Relaxed point defects in CuAlI4 (P-42c)

Each is one defect in a periodic cell, named by the atoms that it adds and removes. Nearby atoms may have rearranged, and its site needn't be the most stable one. Unless it was free, the lattice is the bulk crystal's, which may come from another functional.

Cu in place of one I atom (Al8Cu9I31, charge +1, atomic moments summing to 0.5 μB), relaxed in r2SCAN+rVV10:
48
Lattice="-12.1534 0 0 0 -12.1534 0 -6.0767 -6.0767 11.4441" pbc="T T T"
Cu -6.076 -6.015 0.083
I -4.555 -10.667 1.332
I -10.519 -10.64 1.387
I -7.59 -7.618 1.413
I -1.514 -7.571 1.368
I -10.54 -4.564 1.41
I -4.436 -4.5 1.352
I -1.502 -1.504 1.375
I -7.525 -1.516 1.528
Al -3.034 -12.144 2.751
Al -9.067 -6.078 2.848
Al -2.98 -6.039 2.808
Al -9.038 -12.093 2.861
I -13.705 -10.588 4.182
I -4.443 -7.575 4.222
I -13.663 -4.493 4.22
I -10.417 -13.729 4.292
I -4.429 -13.649 4.281
I -10.528 -7.583 4.312
I -7.559 -4.573 4.261
I -7.639 -10.588 4.36
Cu -12.474 -12.578 5.055
Cu -6 -12.112 5.686
Cu -5.977 -6.072 5.688
Cu -12.099 -5.993 5.66
I -13.586 -7.657 6.951
I -13.658 -13.669 7.081
I -7.493 -13.704 7.106
I -4.459 -10.556 7.089
I -7.501 -7.627 7.103
I -4.46 -4.498 7.1
I -10.546 -4.446 7.066
Al -12.042 -15.192 8.529
Al -5.983 -15.184 8.538
Al -5.987 -9.104 8.527
Cu -12.558 -12.547 9.1
Al -12.995 -7.852 9.477
I -10.423 -7.654 9.861
I -13.597 -16.577 9.988
I -7.52 -16.643 9.975
I -16.628 -13.717 9.998
I -10.483 -13.7 10.009
I -7.516 -10.562 9.96
I -13.685 -10.493 10.043
I -16.63 -7.641 10
Cu -12.119 -6.249 11.254
Cu -18.161 -12.135 11.39
Cu -18.172 -6.066 11.394

Cu in place of one I atom (Al8Cu9I31, charge -1, atomic moments summing to 0.6 μB), loosely relaxed in r2SCAN+rVV10:
48
Lattice="-12.1534 0 0 0 -12.1534 0 -6.0767 -6.0767 11.4441" pbc="T T T"
Cu -12.141 -6.139 0.009
Cu -12.105 -12.168 0.183
I -4.544 -10.736 1.298
I -7.607 -1.618 1.317
I -7.593 -7.628 1.39
I -10.535 -4.66 1.434
I -4.534 -4.548 1.423
I -1.62 -1.559 1.446
I -1.563 -7.628 1.458
I -10.625 -10.586 1.614
Al -3.157 -12.21 2.832
Al -3.055 -6.067 2.838
Al -9.042 -6.147 2.872
Al -10.114 -11.3 4.094
I -10.539 -13.841 4.194
I -4.576 -13.704 4.338
I -13.897 -10.679 4.321
I -7.591 -10.692 4.288
I -4.507 -7.624 4.267
I -7.616 -4.61 4.319
I -13.724 -4.544 4.267
I -10.575 -7.586 4.434
Cu -11.948 -12.067 5.567
Cu -6.033 -6.116 5.739
Cu -6.093 -12.156 5.811
Cu -12.242 -6.042 5.795
Cu -10.842 -9.99 6.084
I -13.508 -13.598 7.077
I -10.614 -4.488 7.113
I -7.578 -13.791 7.176
I -4.551 -10.587 7.215
I -7.537 -7.661 7.186
I -13.74 -7.594 7.17
I -4.511 -4.543 7.167
Al -11.909 -9.261 8.125
Al -12.109 -15.162 8.566
Al -6.037 -15.24 8.618
Al -6.042 -9.108 8.68
I -13.453 -10.572 9.813
I -10.576 -7.717 9.781
I -13.588 -16.645 10.004
I -16.659 -13.757 10.032
I -10.556 -13.723 10.013
I -7.593 -10.628 10.047
I -7.521 -16.716 10.075
I -16.685 -7.712 10.19
Cu -12.127 -12.138 11.372
Cu -12.139 -6.351 11.361

Cu in place of one Al atom (Al7Cu9I32, charge -2), relaxed in r2SCAN+rVV10:
48
Lattice="-12.1534 0 0 0 -12.1534 0 -6.0767 -6.0767 11.4441" pbc="T T T"
Cu -12.145 -6.078 0.005
Cu -6.083 -6.074 0.003
Cu -12.131 -12.043 0.057
Cu -6.11 -0.106 0.067
I -4.499 -10.655 1.398
I -10.613 -10.581 1.414
I -7.654 -7.594 1.412
I -1.547 -7.606 1.444
I -10.575 -4.558 1.412
I -4.522 -4.549 1.438
I -7.623 -1.583 1.416
I -1.581 -1.498 1.399
Cu -9.121 -12.161 2.857
Al -3.039 -12.153 2.86
Al -9.114 -6.075 2.858
Al -3.038 -6.078 2.854
I -10.609 -13.74 4.308
I -4.493 -13.653 4.324
I -13.741 -10.657 4.331
I -7.635 -10.572 4.301
I -10.565 -7.594 4.312
I -4.514 -7.605 4.28
I -13.714 -4.553 4.279
I -7.661 -4.555 4.307
Cu -12.129 -12.269 5.648
Cu -6.106 -12.038 5.639
Cu -12.146 -6.079 5.704
Cu -6.084 -6.079 5.701
I -7.576 -13.712 7.071
I -10.654 -10.584 7.065
I -13.71 -13.715 7.195
I -4.522 -10.59 7.195
I -13.666 -7.631 7.152
I -7.567 -7.644 7.157
I -10.666 -4.504 7.158
I -4.566 -4.524 7.151
Al -12.194 -15.201 8.604
Al -6.118 -15.178 8.555
Al -12.109 -9.123 8.557
Al -6.038 -9.103 8.602
I -7.63 -16.659 9.968
I -16.739 -13.731 10.006
I -10.634 -13.712 10.012
I -13.642 -10.576 10
I -7.592 -10.597 10.011
I -10.596 -7.642 9.975
I -13.653 -16.66 10.09
I -16.73 -7.651 10.093

Cu in place of one Al atom (Al7Cu9I32, charge -1, atomic moments summing to 0.9 μB), relaxed in r2SCAN+rVV10:
48
Lattice="-12.1534 0 0 0 -12.1534 0 -6.0767 -6.0767 11.4441" pbc="T T T"
Cu -12.146 -6.085 -0.001
Cu -6.075 -6.071 0.003
Cu -12.143 -12.048 0.07
Cu -6.103 -0.116 0.08
I -4.491 -10.65 1.391
I -7.652 -7.591 1.406
I -1.558 -7.604 1.433
I -10.575 -4.564 1.408
I -4.51 -4.55 1.433
I -1.599 -1.507 1.389
I -10.654 -10.566 1.466
I -7.593 -1.56 1.512
Cu -9.137 -12.139 2.847
Al -3.039 -12.153 2.861
Al -9.113 -6.078 2.859
Al -3.035 -6.078 2.857
I -10.631 -13.731 4.231
I -7.604 -10.58 4.227
I -4.481 -13.658 4.335
I -13.735 -10.651 4.323
I -10.567 -7.596 4.314
I -4.505 -7.606 4.286
I -13.719 -4.553 4.287
I -7.658 -4.566 4.316
Cu -12.129 -12.269 5.637
Cu -6.098 -12.035 5.631
Cu -12.149 -6.077 5.706
Cu -6.078 -6.089 5.707
I -7.58 -13.697 7.078
I -10.647 -10.601 7.083
I -7.581 -7.669 7.135
I -13.671 -7.641 7.137
I -10.657 -4.501 7.149
I -4.568 -4.518 7.144
I -13.681 -13.723 7.176
I -4.542 -10.583 7.182
Al -12.174 -15.207 8.611
Al -6.105 -15.173 8.552
Al -12.132 -9.13 8.552
Al -6.054 -9.098 8.608
I -7.616 -16.657 9.976
I -16.724 -13.735 10.01
I -10.632 -13.72 10.025
I -13.654 -10.559 10.028
I -7.591 -10.588 10.021
I -10.623 -7.652 9.994
I -13.658 -16.67 10.084
I -16.728 -7.629 10.083

Al in place of one I atom (Al9Cu8I31, charge +2), relaxed in r2SCAN+rVV10:
48
Lattice="-12.1534 0 0 0 -12.1534 0 -6.0767 -6.0767 11.4441" pbc="T T T"
Cu -12.106 -6.042 0.013
Cu -6.025 -0.098 0.047
Cu -6.147 -5.942 0.123
I -4.478 -10.642 1.369
I -7.571 -7.608 1.44
I -1.585 -7.575 1.361
I -4.474 -4.508 1.399
I -1.502 -1.517 1.433
I -10.573 -10.627 1.455
I -10.536 -4.536 1.454
I -7.643 -1.528 1.482
Al -3.025 -12.175 2.818
Al -3.021 -6.069 2.839
Al -9.045 -12.059 2.889
Al -9.052 -6.063 2.879
I -4.474 -13.66 4.295
I -13.728 -10.585 4.286
I -7.597 -10.566 4.344
I -10.525 -7.619 4.29
I -4.473 -7.576 4.294
I -13.682 -4.535 4.259
I -7.594 -4.548 4.325
I -10.413 -13.613 4.495
Cu -12.327 -12.329 5.456
Cu -12.114 -6.077 5.613
Cu -6.026 -12.12 5.712
Cu -6.006 -6.056 5.75
I -13.643 -7.652 7.049
I -4.521 -10.54 7.125
I -10.601 -4.517 7.101
I -13.773 -13.7 7.162
I -7.494 -13.705 7.162
I -7.561 -7.607 7.15
I -4.464 -4.48 7.16
Al -11.921 -11.636 7.87
Al -12.164 -15.334 8.526
Al -6.001 -15.186 8.612
Al -12.268 -9.093 8.592
Al -6.039 -9.073 8.582
I -10.727 -13.394 9.679
I -7.56 -16.639 10.022
I -7.551 -10.56 10.015
I -10.641 -7.769 9.995
I -16.659 -7.617 10.024
I -13.607 -16.655 10.091
I -16.657 -13.736 10.093
I -13.838 -10.589 10.065
Cu -18.194 -18.216 11.43

Al in place of one I atom (Al9Cu8I31, charge +4), loosely relaxed in r2SCAN+rVV10:
48
Lattice="-12.1534 0 0 0 -12.1534 0 -6.0767 -6.0767 11.4441" pbc="T T T"
Cu -12.135 -6.182 0.014
Cu -6.022 -6.044 0.09
I -10.51 -10.772 1.448
I -4.606 -10.611 1.376
I -7.58 -7.717 1.424
I -1.614 -7.637 1.434
I -7.374 -1.645 1.435
I -10.603 -4.689 1.525
I -4.524 -4.545 1.55
I -1.523 -1.512 1.608
Al -8.913 -12.406 2.817
Al -3.177 -12.155 2.776
Al -8.978 -6.148 2.792
Al -3.043 -6.11 2.918
Al -10.883 -10.256 4.034
I -10.415 -13.886 4.287
I -13.73 -4.55 4.333
I -4.511 -13.534 4.426
I -13.689 -10.455 4.407
I -4.458 -7.684 4.371
I -7.665 -4.733 4.421
I -10.736 -7.649 4.453
I -8.048 -10.685 4.553
Cu -12.085 -12.266 5.194
Cu -5.985 -6.176 5.838
Cu -6.043 -12.192 6.031
Cu -12.398 -5.887 6.036
I -13.482 -13.546 7.016
I -4.542 -10.544 7.243
I -7.579 -7.683 7.239
I -10.568 -4.533 7.182
I -4.527 -4.494 7.166
I -7.622 -13.763 7.251
I -13.795 -7.61 7.273
Al -12.054 -15.11 8.543
Al -6.024 -15.215 8.643
Al -6.087 -9.139 8.725
Al -12.703 -8.254 9.452
I -13.635 -16.623 9.962
I -10.622 -13.645 10.033
I -10.352 -7.658 9.992
I -7.61 -16.61 10.102
I -16.625 -13.767 10.073
I -13.579 -10.529 10.055
I -7.592 -10.602 10.152
I -16.696 -7.662 10.181
Cu -12.099 -6.189 11.174
Cu -6.251 -6.178 11.367

Al in place of one I atom (Al9Cu8I31, charge -2), loosely relaxed in r2SCAN+rVV10:
48
Lattice="-12.1534 0 0 0 -12.1534 0 -6.0767 -6.0767 11.4441" pbc="T T T"
Cu -6.138 -5.996 0.047
I -10.691 -10.607 1.339
I -1.554 -7.654 1.336
I -7.59 -7.603 1.427
I -10.473 -4.679 1.388
I -7.644 -1.469 1.372
I -4.58 -10.565 1.488
I -4.485 -4.589 1.505
I -1.707 -1.454 1.563
Al -9.219 -12.138 2.755
Al -2.981 -6.177 2.852
Al -9.018 -6.099 2.915
Al -3.203 -12.115 2.989
I -10.634 -13.814 4.027
I -7.816 -10.523 4.157
I -4.428 -7.709 4.283
I -10.548 -7.604 4.324
I -13.651 -4.652 4.251
I -13.773 -10.713 4.412
I -7.555 -4.618 4.42
I -4.755 -13.572 4.468
Cu -12.045 -12.243 5.685
Cu -6.298 -11.917 5.809
Cu -5.95 -6.186 5.798
Cu -12.096 -6.077 5.791
I -13.759 -13.846 6.981
Al -10.558 -11.212 7.106
I -10.59 -4.411 7.116
I -4.595 -10.508 7.216
I -13.329 -7.8 7.222
I -7.622 -7.73 7.152
I -4.241 -4.983 7.231
I -8.248 -12.741 7.253
Al -6.163 -15.139 7.856
Al -12.217 -15.169 8.501
Al -11.525 -9.277 8.584
Al -6.104 -9.085 8.702
I -16.731 -13.746 9.844
I -7.603 -16.61 9.889
I -13.643 -16.615 10.036
I -10.77 -13.616 9.961
I -13.49 -10.451 9.994
I -10.452 -7.454 10.13
I -16.774 -7.662 10.194
I -7.558 -10.421 10.322
Cu -18.141 -12.262 11.326
Cu -12.125 -18.181 11.441
Cu -6.296 -18.175 11.401

Al in place of one I atom (Al9Cu8I31, charge +1, atomic moments summing to 0.5 μB), loosely relaxed in r2SCAN+rVV10:
48
Lattice="-12.1534 0 0 0 -12.1534 0 -6.0767 -6.0767 11.4441" pbc="T T T"
Cu -12.143 -6.077 0.004
Cu -6.016 -12.112 0.075
Cu -6.18 -5.94 0.072
I -10.578 -10.629 1.426
I -7.586 -7.606 1.434
I -1.605 -7.608 1.362
I -10.551 -4.568 1.412
I -4.491 -4.539 1.42
I -7.624 -1.488 1.424
I -4.488 -10.567 1.49
I -1.53 -1.505 1.456
Al -3.036 -6.1 2.847
Al -9.109 -12.137 2.864
Al -3.015 -12.143 2.869
Al -9.077 -6.079 2.862
I -10.515 -13.763 4.291
I -4.517 -13.658 4.277
I -13.661 -10.658 4.344
I -10.556 -7.607 4.291
I -4.46 -7.601 4.341
I -13.699 -4.58 4.261
I -7.614 -4.565 4.308
I -7.733 -10.636 4.397
Cu -12.222 -12.396 5.624
Cu -6.049 -12.127 5.714
Cu -12.117 -6.065 5.687
Cu -6.064 -6.099 5.738
I -13.839 -13.841 7.057
I -7.54 -13.731 7.131
I -4.548 -10.558 7.135
I -7.615 -7.652 7.144
I -10.604 -4.481 7.128
I -13.531 -7.675 7.156
I -4.543 -4.536 7.165
Al -11.362 -11.372 7.601
Al -12.212 -15.228 8.471
Al -6.045 -15.199 8.603
Al -6.068 -9.096 8.579
Al -12.029 -9.077 8.699
I -10.757 -13.342 9.659
I -7.598 -16.644 10.03
I -16.687 -13.721 10.042
I -7.59 -10.579 10.01
I -13.761 -10.511 10.039
I -16.702 -7.638 10.028
I -13.59 -16.585 10.098
I -10.546 -7.588 10.124
Cu -18.221 -18.218 11.436

Al in place of one I atom (Al9Cu8I31, charge +3, atomic moments summing to 0.6 μB), loosely relaxed in r2SCAN+rVV10:
48
Lattice="-12.1534 0 0 0 -12.1534 0 -6.0767 -6.0767 11.4441" pbc="T T T"
Cu -12.143 -6.165 0.014
Cu -0.125 -0.064 0.002
Cu -6.036 -6.052 0.123
I -4.659 -10.68 1.354
I -7.603 -7.694 1.44
I -7.459 -1.664 1.37
I -1.595 -7.628 1.453
I -10.593 -4.668 1.493
I -4.5 -4.544 1.532
I -10.558 -10.71 1.597
I -1.57 -1.532 1.553
Al -8.935 -12.38 2.807
Al -3.2 -12.187 2.805
Al -9.016 -6.132 2.824
Al -3.029 -6.104 2.924
I -10.431 -13.878 4.254
I -13.898 -10.574 4.332
I -13.719 -4.545 4.346
I -4.578 -13.639 4.376
I -7.797 -10.718 4.435
Al -10.741 -10.31 4.389
I -4.464 -7.658 4.369
I -10.691 -7.584 4.443
I -7.654 -4.678 4.388
Cu -12.078 -12.199 5.251
Cu -6.007 -6.143 5.802
Cu -6.041 -12.187 5.942
Cu -12.339 -5.9 6.011
I -13.477 -13.53 7.049
I -7.611 -13.747 7.246
I -4.528 -10.583 7.248
I -7.562 -7.692 7.201
I -13.752 -7.642 7.226
I -10.563 -4.502 7.197
I -4.539 -4.501 7.17
Al -6.029 -15.204 8.643
Al -12.066 -15.098 8.56
Al -6.07 -9.145 8.694
Al -12.72 -8.234 9.456
I -13.655 -16.629 9.948
I -13.563 -10.534 10.044
I -10.352 -7.658 9.965
I -7.582 -16.612 10.124
I -16.631 -13.759 10.075
I -10.624 -13.648 10.065
I -7.59 -10.606 10.116
I -16.711 -7.639 10.155
Cu -12.13 -6.224 11.158

Al in place of one I atom (Al9Cu8I31, charge -1, atomic moments summing to 0.3 μB), loosely relaxed in r2SCAN+rVV10:
48
Lattice="-12.1534 0 0 0 -12.1534 0 -6.0767 -6.0767 11.4441" pbc="T T T"
Cu -0.047 -12.132 0.011
Cu -6.188 -6.025 0.016
I -10.602 -10.618 1.399
I -1.591 -7.637 1.414
I -10.566 -4.658 1.389
I -4.515 -4.585 1.433
I -1.629 -1.469 1.422
I -7.627 -1.448 1.357
I -4.551 -10.515 1.471
I -7.612 -7.647 1.466
Al -9.165 -12.197 2.828
Al -3.054 -12.058 2.872
Al -9.119 -6.143 2.882
Al -3.04 -6.098 2.866
I -10.644 -13.844 4.049
I -4.552 -13.632 4.257
I -4.479 -7.615 4.341
I -13.703 -4.567 4.258
I -7.647 -4.588 4.291
I -13.674 -10.694 4.368
I -7.772 -10.672 4.352
I -10.615 -7.619 4.355
Cu -6.099 -12.134 5.716
Cu -6.097 -6.108 5.717
Cu -11.839 -12.157 5.769
Cu -12.199 -6.079 5.791
I -13.69 -13.738 7.008
I -7.609 -13.72 7.131
I -7.631 -7.673 7.144
I -10.637 -4.45 7.116
Al -10.503 -10.971 7.207
I -4.581 -10.576 7.152
I -4.549 -4.567 7.15
I -13.638 -7.581 7.261
Al -6.077 -15.209 8.542
Al -12.177 -15.109 8.509
Al -11.859 -9.193 8.489
Al -6.096 -9.116 8.604
I -10.686 -13.531 9.885
I -7.623 -16.627 10.01
I -13.651 -16.54 10.029
I -16.706 -13.734 9.979
I -16.746 -7.626 10.039
I -7.599 -10.576 10.071
I -13.649 -10.473 10.057
I -10.59 -7.499 10.102
Cu -12.119 -18.121 11.424
Cu -6.095 -12.222 11.417

Al in place of one I atom (Al9Cu8I31, charge -3, atomic moments summing to 0.4 μB), relaxed in r2SCAN+rVV10:
48
Lattice="-12.1534 0 0 0 -12.1534 0 -6.0767 -6.0767 11.4441" pbc="T T T"
Cu -6.082 -6.093 0.079
I -10.506 -4.588 1.313
I -7.63 -1.506 1.305
I -10.677 -10.652 1.363
I -4.539 -10.585 1.389
I -1.502 -7.68 1.378
I -7.665 -7.545 1.484
I -4.431 -4.645 1.536
I -1.682 -1.506 1.597
Al -9.149 -12.162 2.741
Al -3.239 -12.139 2.938
Al -2.935 -6.22 2.899
Al -9.259 -6.133 3.067
I -7.566 -10.548 3.924
I -10.582 -13.828 4.021
I -4.447 -7.71 4.31
I -13.528 -4.778 4.307
I -4.744 -13.61 4.442
I -13.874 -10.693 4.352
I -7.544 -4.587 4.407
I -10.493 -8.108 4.788
Cu -11.987 -12.136 5.487
Cu -6.327 -11.97 5.814
Cu -5.92 -6.081 5.784
Cu -12.056 -6.348 5.861
Al -10.667 -10.659 6.633
I -13.579 -13.742 7.012
I -10.606 -4.505 7.107
I -8.473 -12.32 7.202
I -4.587 -10.593 7.246
I -7.503 -7.711 7.166
I -4.308 -4.753 7.213
I -13.587 -7.722 7.391
Al -6.314 -14.981 7.886
Al -12.139 -15.185 8.533
Al -11.677 -9.239 8.508
Al -6.058 -9.114 8.72
I -7.597 -16.661 9.915
I -16.761 -13.751 9.881
I -13.677 -16.591 10.014
I -13.445 -10.547 10.03
I -10.658 -13.774 10.083
I -10.496 -7.516 10.109
I -16.73 -7.627 10.158
I -7.574 -10.409 10.313
Cu -12.146 -18.179 11.376
Cu -18.133 -12.219 11.357
Cu -6.289 -6.064 11.422

Al in place of one Cu atom (Al9Cu7I32, charge +2), loosely relaxed in r2SCAN+rVV10:
48
Lattice="-12.1534 0 0 0 -12.1534 0 -6.0767 -6.0767 11.4441" pbc="T T T"
Cu -12.15 -6.075 0.034
I -10.602 -10.676 1.412
I -4.516 -10.614 1.374
I -7.648 -7.601 1.42
I -1.571 -7.595 1.425
I -10.579 -4.555 1.426
I -4.51 -4.554 1.421
I -7.64 -1.555 1.388
I -1.548 -1.487 1.409
Al -3.125 -12.015 2.948
Al -9.105 -6.081 2.869
Al -3.051 -6.075 2.869
Al -9.026 -12.297 2.952
I -10.62 -13.702 4.313
I -4.493 -13.672 4.282
I -13.685 -10.61 4.313
I -7.655 -10.636 4.279
I -10.578 -7.603 4.303
I -4.506 -7.617 4.302
I -13.729 -4.554 4.302
I -7.649 -4.543 4.3
Cu -6.076 -12.154 5.71
Cu -12.153 -6.08 5.714
Cu -6.072 -6.075 5.661
Cu -12.154 -12.158 5.778
I -13.691 -13.72 7.149
I -10.623 -10.587 7.147
I -13.677 -7.65 7.137
I -7.617 -7.6 7.133
I -10.634 -4.507 7.142
I -4.53 -4.547 7.135
I -7.596 -13.726 7.152
I -4.562 -10.584 7.164
Al -5.941 -15.1 8.488
Al -6.214 -9.203 8.492
Al -12.154 -15.184 8.577
Al -12.158 -9.123 8.575
I -13.675 -16.662 10.02
I -7.563 -16.675 10.026
I -10.627 -13.728 10.024
I -13.68 -10.584 10.018
I -16.742 -7.629 10.036
I -10.631 -7.649 10.018
I -16.684 -13.725 10.07
I -7.621 -10.583 10.067
Cu -12.154 -12.155 11.437
Cu -12.159 -6.086 11.408
Al -6.078 -6.076 11.437

Al in place of one Cu atom (Al9Cu7I32, charge +1, atomic moments summing to 0.6 μB), relaxed in r2SCAN+rVV10:
48
Lattice="-12.1534 0 0 0 -12.1534 0 -6.0767 -6.0767 11.4441" pbc="T T T"
Cu -12.153 -6.076 0.016
Al -12.107 -0.018 0.015
I -4.52 -10.644 1.413
I -7.637 -7.581 1.424
I -1.569 -7.592 1.431
I -10.583 -4.558 1.424
I -4.511 -4.567 1.42
I -7.667 -1.501 1.41
I -10.472 -10.475 1.527
I -1.71 -1.627 1.485
Al -9.034 -12.141 2.933
Al -3.138 -12.146 2.931
Al -9.108 -6.07 2.87
Al -3.046 -6.077 2.872
I -4.555 -13.729 4.322
I -10.588 -13.645 4.277
I -13.727 -10.662 4.278
I -7.592 -10.588 4.329
I -10.562 -7.583 4.33
I -4.507 -7.604 4.31
I -13.743 -4.564 4.328
I -7.647 -4.547 4.309
Cu -12.154 -12.152 5.742
Cu -6.087 -12.176 5.718
Cu -12.151 -6.075 5.718
Cu -6.079 -6.078 5.695
I -13.681 -13.718 7.135
I -7.652 -13.686 7.129
I -4.514 -10.665 7.12
I -10.626 -10.583 7.133
I -13.661 -7.663 7.11
I -10.642 -4.489 7.121
I -7.573 -7.647 7.155
I -4.586 -4.509 7.162
Al -6.076 -15.112 8.521
Al -6.08 -9.215 8.494
Al -12.158 -15.184 8.572
Al -12.152 -9.121 8.57
I -16.576 -7.778 9.897
I -13.674 -16.659 10.014
I -7.691 -16.576 9.97
I -16.72 -13.731 10.034
I -10.641 -13.725 10.024
I -13.658 -10.593 10.02
I -7.582 -10.579 10.027
I -10.636 -7.644 10.011
Cu -12.146 -12.155 11.442
Cu -12.157 -6.081 11.421
